Relaxed structures from a DFT study of the etch step *WO2 + *O → WO3(g) (the W is an adatom, and takes O from the terrace) on W(110) with 0.9 O per nm² on its terrace

They can include metastable forms and reference structures, such as a clean host or a free molecule. Learned potentials proposed many of the starting structures, and made any amorphous part.

A slab (3 O and 65 W atoms), relaxed in r2SCAN+rVV10 with the first 32 atoms held:
68
Lattice="10.9511 0 0 -3.6504 10.3248 0 0 0 22.5" pbc="T T F"
W 0.913 1.291 6
W 3.65 1.291 6
W 6.388 1.291 6
W 9.126 1.291 6
W 0 3.872 6
W 2.738 3.872 6
W 5.475 3.872 6
W 8.213 3.872 6
W -0.913 6.453 6
W 1.825 6.453 6
W 4.563 6.453 6
W 7.301 6.453 6
W -1.825 9.034 6
W 0.913 9.034 6
W 3.65 9.034 6
W 6.388 9.034 6
W 0 0 8.235
W 2.738 0 8.235
W 5.476 0 8.235
W 8.213 0 8.235
W -0.913 2.581 8.235
W 1.825 2.581 8.235
W 4.563 2.581 8.235
W 7.301 2.581 8.235
W -1.825 5.162 8.235
W 0.913 5.162 8.235
W 3.65 5.162 8.235
W 6.388 5.162 8.235
W -2.738 7.744 8.235
W 0 7.744 8.235
W 2.738 7.744 8.235
W 5.475 7.744 8.235
W 0.888 1.259 10.444
W 4.582 6.484 10.428
W 3.639 1.297 10.502
W 6.359 1.308 10.495
W 9.115 1.285 10.481
W 0 3.869 10.485
W 2.728 3.871 10.485
W 5.471 3.881 10.48
W 8.21 3.872 10.467
W -0.886 6.436 10.488
W 1.83 6.453 10.48
W 7.312 6.453 10.473
W -1.827 9.025 10.479
W 0.919 9.031 10.458
W 3.643 9.046 10.477
W 6.376 9.035 10.469
W 8.235 0.015 12.638
W 7.282 2.586 12.646
W 9.962 2.639 12.614
W 3.681 5.214 12.599
W 6.396 5.16 12.625
W 9.115 5.161 12.646
W 0.007 7.745 12.633
W 8.213 7.725 12.611
W 2.724 7.768 12.624
W 5.475 7.753 12.595
W -0.842 10.261 12.633
W 1.825 10.32 12.645
W 0.011 0.03 12.674
W 1.763 2.578 12.674
W 4.594 2.577 12.951
W 0.873 5.186 12.975
O 1.481 0.831 13.828
W 2.786 3.966 14.585
O 4.22 2.744 14.859
O 1.21 5.013 14.876

A slab (3 O and 65 W atoms), relaxed in r2SCAN+rVV10 with the first 32 atoms held:
68
Lattice="10.9511 0 0 -3.6504 10.3248 0 0 0 22.5" pbc="T T F"
W 0.913 1.291 6
W 3.65 1.291 6
W 6.388 1.291 6
W 9.126 1.291 6
W 0 3.872 6
W 2.738 3.872 6
W 5.475 3.872 6
W 8.213 3.872 6
W -0.913 6.453 6
W 1.825 6.453 6
W 4.563 6.453 6
W 7.301 6.453 6
W -1.825 9.034 6
W 0.913 9.034 6
W 3.65 9.034 6
W 6.388 9.034 6
W 0 0 8.235
W 2.738 0 8.235
W 5.476 0 8.235
W 8.213 0 8.235
W -0.913 2.581 8.235
W 1.825 2.581 8.235
W 4.563 2.581 8.235
W 7.301 2.581 8.235
W -1.825 5.162 8.235
W 0.913 5.162 8.235
W 3.65 5.162 8.235
W 6.388 5.162 8.235
W -2.738 7.744 8.235
W 0 7.744 8.235
W 2.738 7.744 8.235
W 5.475 7.744 8.235
W 0.889 1.27 10.444
W 4.578 6.482 10.428
W 3.652 1.285 10.477
W 6.369 1.306 10.494
W 9.125 1.279 10.461
W 0 3.862 10.508
W 2.744 3.868 10.473
W 5.475 3.878 10.471
W 8.222 3.865 10.474
W -0.894 6.441 10.503
W 1.826 6.444 10.491
W 7.301 6.455 10.464
W -1.82 9.028 10.477
W 0.918 9.03 10.474
W 3.644 9.038 10.479
W 6.392 9.036 10.48
W 0.01 0.023 12.618
W 8.234 0.006 12.627
W 1.874 2.538 12.607
W 7.302 2.575 12.605
W 6.407 5.143 12.614
W 3.668 5.207 12.587
W 0.008 7.748 12.643
W 2.733 7.745 12.636
W 5.473 7.738 12.607
W 8.208 7.753 12.632
W -0.888 10.314 12.626
W 1.84 10.308 12.641
W -0.885 2.594 12.699
W 9.054 5.221 12.66
W 4.632 2.54 12.98
W 0.883 5.192 12.985
O -0.748 4.164 13.903
W 2.819 3.9 14.584
O 4.359 2.771 14.865
O 1.395 5.022 14.947

A slab (3 O and 65 W atoms), relaxed in r2SCAN+rVV10 with the first 32 atoms held:
68
Lattice="10.9511 0 0 -3.6504 10.3248 0 0 0 22.5" pbc="T T F"
W 0.913 1.291 6
W 3.65 1.291 6
W 6.388 1.291 6
W 9.126 1.291 6
W 0 3.872 6
W 2.738 3.872 6
W 5.475 3.872 6
W 8.213 3.872 6
W -0.913 6.453 6
W 1.825 6.453 6
W 4.563 6.453 6
W 7.301 6.453 6
W -1.825 9.034 6
W 0.913 9.034 6
W 3.65 9.034 6
W 6.388 9.034 6
W 0 0 8.235
W 2.738 0 8.235
W 5.476 0 8.235
W 8.213 0 8.235
W -0.913 2.581 8.235
W 1.825 2.581 8.235
W 4.563 2.581 8.235
W 7.301 2.581 8.235
W -1.825 5.162 8.235
W 0.913 5.162 8.235
W 3.65 5.162 8.235
W 6.388 5.162 8.235
W -2.738 7.744 8.235
W 0 7.744 8.235
W 2.738 7.744 8.235
W 5.475 7.744 8.235
W 0.891 1.256 10.443
W 4.585 6.482 10.427
W 3.648 1.29 10.485
W 6.363 1.31 10.489
W 9.118 1.286 10.48
W 0.01 3.862 10.504
W 2.74 3.862 10.485
W 5.474 3.877 10.481
W 8.208 3.877 10.458
W -0.887 6.431 10.496
W 1.835 6.452 10.482
W 7.315 6.45 10.477
W -1.827 9.022 10.481
W 0.914 9.031 10.467
W 3.646 9.044 10.473
W 6.393 9.023 10.469
W 7.3 2.588 12.634
W 9.954 2.628 12.634
W 3.688 5.208 12.599
W 6.415 5.158 12.624
W 9.122 5.16 12.645
W 0.011 7.727 12.647
W 5.484 7.747 12.596
W -2.731 7.769 12.639
W 2.732 7.75 12.627
W -0.835 10.272 12.614
W 1.826 10.314 12.647
W 4.544 10.318 12.612
W 0.025 0.021 12.673
W 1.842 2.52 12.673
W 4.598 2.552 12.975
W 0.899 5.191 12.953
O 0.29 1.673 13.829
W 2.811 3.949 14.585
O 4.322 2.812 14.876
O 1.181 4.896 14.861

A molecule (3 O and 1 W atoms), relaxed in r2SCAN+rVV10:
4
pbc="F F F"
W -0.383 0.012 0.297
O 0.221 1.582 -0.043
O 0.923 -0.885 0.96
O -0.761 -0.709 -1.214

A slab (3 O and 65 W atoms), relaxed in r2SCAN+rVV10 with the first 32 atoms held:
68
Lattice="10.9511 0 0 -3.6504 10.3248 0 0 0 22.5" pbc="T T F"
W 0.913 1.291 6
W 3.65 1.291 6
W 6.388 1.291 6
W 9.126 1.291 6
W 0 3.872 6
W 2.738 3.872 6
W 5.475 3.872 6
W 8.213 3.872 6
W -0.913 6.453 6
W 1.825 6.453 6
W 4.563 6.453 6
W 7.301 6.453 6
W -1.825 9.034 6
W 0.913 9.034 6
W 3.65 9.034 6
W 6.388 9.034 6
W 0 0 8.235
W 2.738 0 8.235
W 5.476 0 8.235
W 8.213 0 8.235
W -0.913 2.581 8.235
W 1.825 2.581 8.235
W 4.563 2.581 8.235
W 7.301 2.581 8.235
W -1.825 5.162 8.235
W 0.913 5.162 8.235
W 3.65 5.162 8.235
W 6.388 5.162 8.235
W -2.738 7.744 8.235
W 0 7.744 8.235
W 2.738 7.744 8.235
W 5.475 7.744 8.235
W 4.584 6.491 10.421
W 0.904 1.275 10.463
W 3.645 1.29 10.484
W 6.359 1.306 10.492
W 9.117 1.294 10.48
W 2.745 3.85 10.496
W 0.008 3.871 10.493
W 5.474 3.877 10.479
W 8.211 3.873 10.467
W -0.895 6.441 10.487
W 1.834 6.452 10.484
W 7.312 6.453 10.474
W -1.822 9.025 10.479
W 0.913 9.029 10.477
W 3.643 9.046 10.477
W 6.392 9.042 10.48
W 1.787 2.525 12.636
W 7.282 2.589 12.634
W 9.977 2.562 12.621
W 9.117 5.144 12.635
W 3.709 5.243 12.584
W 6.407 5.167 12.63
W -2.73 7.737 12.638
W 0.011 7.708 12.641
W 5.47 7.747 12.607
W 2.727 7.759 12.646
W -0.927 10.32 12.618
W 1.808 10.311 12.637
W 4.553 10.319 12.64
W 7.296 10.311 12.627
W 0.906 5.129 12.762
W 4.574 2.568 12.91
O 1.261 3.776 14.385
O 4.245 2.756 14.831
W 3.068 4.212 14.848
O 3.319 5.336 16.112

A slab (3 O and 65 W atoms), relaxed in r2SCAN+rVV10 with the first 32 atoms held:
68
Lattice="10.9511 0 0 -3.6504 10.3248 0 0 0 22.5" pbc="T T F"
W 0.913 1.291 6
W 3.65 1.291 6
W 6.388 1.291 6
W 9.126 1.291 6
W 0 3.872 6
W 2.738 3.872 6
W 5.475 3.872 6
W 8.213 3.872 6
W -0.913 6.453 6
W 1.825 6.453 6
W 4.563 6.453 6
W 7.301 6.453 6
W -1.825 9.034 6
W 0.913 9.034 6
W 3.65 9.034 6
W 6.388 9.034 6
W 0 0 8.235
W 2.738 0 8.235
W 5.476 0 8.235
W 8.213 0 8.235
W -0.913 2.581 8.235
W 1.825 2.581 8.235
W 4.563 2.581 8.235
W 7.301 2.581 8.235
W -1.825 5.162 8.235
W 0.913 5.162 8.235
W 3.65 5.162 8.235
W 6.388 5.162 8.235
W -2.738 7.744 8.235
W 0 7.744 8.235
W 2.738 7.744 8.235
W 5.475 7.744 8.235
W 0.915 1.289 10.478
W 3.655 1.283 10.475
W 6.387 1.292 10.468
W 9.126 1.301 10.478
W -0.01 3.868 10.478
W 2.734 3.857 10.462
W 5.452 3.885 10.49
W 8.207 3.876 10.471
W 1.832 6.423 10.472
W -0.914 6.454 10.468
W 4.55 6.462 10.494
W 7.281 6.471 10.49
W -1.816 9.032 10.475
W 0.922 9.028 10.477
W 3.681 9.038 10.472
W 6.401 9.043 10.462
W 0.012 0.006 12.618
W 5.472 0 12.644
W 8.209 0.022 12.609
W 1.824 2.568 12.618
W 4.56 2.55 12.627
W 7.296 2.583 12.633
W 10.033 2.585 12.636
W 0.89 5.159 12.609
W 6.401 5.153 12.604
W 9.123 5.166 12.633
W -0.001 7.747 12.644
W -2.71 7.757 12.627
W -0.905 10.319 12.641
W 2.733 7.747 12.657
W 3.631 5.108 12.835
W 5.521 7.78 12.836
O 3.669 5.22 14.815
O 5.427 7.706 14.815
W 3.694 7.067 15.006
O 2.734 7.745 16.254

A slab (3 O and 65 W atoms), relaxed in r2SCAN+rVV10 with the first 32 atoms held:
68
Lattice="10.9511 0 0 -3.6504 10.3248 0 0 0 22.5" pbc="T T F"
W 0.913 1.291 6
W 3.65 1.291 6
W 6.388 1.291 6
W 9.126 1.291 6
W 0 3.872 6
W 2.738 3.872 6
W 5.475 3.872 6
W 8.213 3.872 6
W -0.913 6.453 6
W 1.825 6.453 6
W 4.563 6.453 6
W 7.301 6.453 6
W -1.825 9.034 6
W 0.913 9.034 6
W 3.65 9.034 6
W 6.388 9.034 6
W 0 0 8.235
W 2.738 0 8.235
W 5.476 0 8.235
W 8.213 0 8.235
W -0.913 2.581 8.235
W 1.825 2.581 8.235
W 4.563 2.581 8.235
W 7.301 2.581 8.235
W -1.825 5.162 8.235
W 0.913 5.162 8.235
W 3.65 5.162 8.235
W 6.388 5.162 8.235
W -2.738 7.744 8.235
W 0 7.744 8.235
W 2.738 7.744 8.235
W 5.475 7.744 8.235
W 4.573 6.478 10.443
W 0.9 1.275 10.453
W 3.633 1.3 10.494
W 6.369 1.302 10.483
W 9.121 1.29 10.469
W 2.754 3.847 10.499
W 0.02 3.858 10.486
W 5.476 3.883 10.481
W 8.217 3.872 10.466
W -0.907 6.447 10.476
W 1.833 6.446 10.483
W 7.307 6.451 10.48
W -1.824 9.027 10.478
W 0.915 9.032 10.472
W 3.647 9.04 10.472
W 6.388 9.035 10.477
W 7.317 2.584 12.619
W 10.023 2.578 12.622
W -1.806 5.161 12.634
W 6.404 5.169 12.632
W -2.732 7.74 12.638
W 0.005 7.734 12.635
W 2.732 7.749 12.647
W 5.464 7.732 12.617
W -0.922 10.314 12.611
W 1.827 10.298 12.633
W 4.556 10.322 12.633
W 7.292 10.314 12.613
W 0.93 5.201 12.653
W 3.665 5.192 12.657
W 1.76 2.549 12.791
W 4.64 2.56 12.858
O 1.681 2.881 14.741
O 4.567 2.693 14.816
W 3.205 3.954 14.949
O 3.264 5.051 16.265
